Relaxed structures: MgI2 on PbBi2Te4

In the stack, the two sheets are strained by up to about 3% to share a cell.

The stack (Bi24I26Mg13Pb12Te48), relaxed in r2SCAN+rVV10:
123
Lattice="15.165 0 0 7.5825 13.1333 0 0 0 32.4777" pbc="T T F"
Te 5.055 -0.001 6.96
Te 12.638 0.001 6.96
Te 1.264 2.188 6.96
Te 8.846 2.189 6.96
Te 5.055 4.378 6.96
Te 12.638 4.378 6.96
Te 8.847 6.567 6.96
Te 16.43 6.567 6.96
Te 5.054 8.756 6.96
Te 12.638 8.755 6.96
Te 8.845 10.944 6.96
Te 16.428 10.945 6.96
Bi 2.529 0.001 8.659
Bi 10.111 0 8.659
Bi 6.319 2.191 8.66
Bi 13.9 2.189 8.659
Bi 2.527 4.378 8.66
Bi 10.109 4.377 8.66
Bi 6.32 6.566 8.66
Bi 13.901 6.566 8.659
Bi 10.109 8.756 8.66
Bi 17.693 8.755 8.659
Bi 6.319 10.943 8.66
Bi 13.901 10.944 8.659
Te 0 0 10.702
Te 7.583 -0.001 10.702
Te 3.791 2.187 10.702
Te 11.375 2.19 10.702
Te 7.583 4.377 10.699
Te 15.166 4.378 10.703
Te 3.791 6.566 10.7
Te 11.375 6.567 10.701
Te 7.581 8.756 10.7
Te 15.165 8.756 10.704
Te 11.374 10.944 10.703
Te 18.955 10.945 10.703
Pb 5.056 0.002 12.665
Pb 12.637 -0.001 12.664
Pb 1.265 2.189 12.664
Pb 8.846 2.191 12.667
Pb 5.057 4.379 12.668
Pb 12.635 4.379 12.665
Pb 8.845 6.566 12.669
Pb 16.429 6.566 12.664
Pb 5.056 8.753 12.667
Pb 12.636 8.755 12.664
Pb 8.846 10.943 12.665
Pb 16.429 10.944 12.664
Te 10.108 0.002 14.631
Te 6.323 2.189 14.625
Te 13.901 2.191 14.629
Te 2.533 4.376 14.627
Te 10.109 4.383 14.623
Te 6.318 6.564 14.62
Te 13.902 6.569 14.633
Te 10.107 8.755 14.627
Te 17.692 8.753 14.633
Te 13.902 10.944 14.636
Te 21.479 10.941 14.628
Te 10.111 13.13 14.63
Bi 7.584 -0.001 16.675
Bi 3.8 2.187 16.665
Bi 11.369 2.195 16.663
Bi 7.583 4.379 16.678
Bi 15.168 4.384 16.661
Bi 3.793 6.565 16.673
Bi 11.373 6.572 16.673
Bi 7.578 8.75 16.672
Bi 15.165 8.757 16.68
Bi 11.377 10.94 16.673
Bi 18.949 10.941 16.67
Bi 7.581 13.13 16.652
Te 12.627 0.013 18.346
Te 1.272 2.18 18.342
Te 8.845 2.2 18.378
Te 5.063 4.371 18.379
Te 12.648 4.39 18.36
Te 8.844 6.567 18.385
Te 16.444 6.566 18.375
Te 12.638 8.751 18.384
Te 20.211 8.756 18.377
Te 8.831 10.933 18.358
Te 16.424 10.951 18.384
Te 12.636 13.121 18.374
I 9.06 0.493 22.141
I 4.974 1.533 22.147
I 7.894 4.541 22.127
I 3.798 5.568 22.141
I 10.811 7.576 22.133
I 6.745 8.591 22.121
I 17.81 9.591 22.132
I 13.729 10.616 22.135
I 16.046 2.54 22.186
I 11.963 3.517 22.166
I 14.871 6.568 22.15
I 9.661 11.64 22.158
I 20.734 12.616 22.166
Mg 0.289 0.167 23.794
Mg 11.384 1.171 23.809
Mg 7.309 2.196 23.81
Mg 3.242 3.191 23.816
Mg 14.303 4.216 23.82
Mg 10.232 5.223 23.815
Mg 6.159 6.238 23.776
Mg 17.223 7.241 23.815
Mg 13.133 8.256 23.812
Mg 9.052 9.274 23.78
Mg 20.141 10.26 23.782
Mg 16.063 11.287 23.81
Mg 11.98 12.293 23.814
I 2.642 0.842 25.466
I 13.719 1.851 25.471
I 9.637 2.861 25.464
I 5.564 3.883 25.459
I 16.644 4.888 25.468
I 12.556 5.895 25.469
I 8.477 6.908 25.451
I 19.567 7.916 25.451
I 15.475 8.928 25.459
I 11.39 9.933 25.459
I 7.309 10.94 25.456
I 18.393 11.95 25.46
I 14.309 12.969 25.462
